Relaxed point defects in SbCu3S4 (I-42m)

Each is one defect in a periodic cell, named by the atoms that it adds and removes. Nearby atoms may have rearranged, and its site needn't be the most stable one. Unless it was free, the lattice is the bulk crystal's, which may come from another functional.

Sb in place of one Cu atom (Cu17S24Sb7, charge +2), loosely relaxed in r2SCAN+rVV10:
48
Lattice="2.6743 -8.0229 -5.346 2.6743 8.0229 -5.346 8.0229 -2.6743 5.346" pbc="T T T"
Sb 5.347 0.015 -10.625
Cu 5.38 -2.73 -8.044
S 6.971 -1.425 -6.948
S 3.752 1.663 -6.823
S 4.114 -4.095 -6.738
Sb 4.904 -0.3 -5.593
Sb 8.149 -2.823 -5.399
Cu 5.288 -5.362 -5.253
Sb 8.15 2.592 -5.143
S 9.412 -1.271 -4.027
S 6.15 1.011 -4
S 6.624 -4.08 -3.929
S 11.962 -4.068 -3.881
S 4.197 4.143 -3.931
S 4.06 -6.61 -3.805
S 3.794 -1.501 -3.572
Cu 7.916 -0.008 -2.919
Cu 5.539 -7.926 -2.742
Cu 8.118 -5.28 -2.746
Cu 10.64 -2.618 -2.697
Cu 5.236 2.642 -2.655
Cu 2.733 -5.25 -2.603
Cu 5.411 -2.726 -2.601
Cu 2.578 0.073 -2.501
S 9.136 1.491 -1.699
S 6.856 -6.658 -1.45
S 6.818 -1.375 -1.457
S 6.848 3.824 -1.535
S 9.295 -9.309 -1.372
S 9.342 -3.931 -1.421
S 4.088 -4.017 -1.293
S 1.375 -1.439 -1.307
S 3.916 1.404 -1.286
Cu 8.14 -2.558 -0.089
Cu 8.014 -8.001 -0.038
Sb 10.586 -5.482 0.029
Cu 2.773 -2.68 -0.013
Sb 5.445 0.001 0.021
Cu 8.108 2.638 -0.015
Sb 10.444 0.349 0.098
S 6.954 -3.761 1.338
S 4.054 -1.41 1.392
S 9.313 -1.424 1.438
S 6.859 1.43 1.435
S 9.198 -6.807 1.48
Cu 8.014 -5.248 2.632
Cu 5.438 -2.728 2.648
Cu 8.054 -0.047 2.694
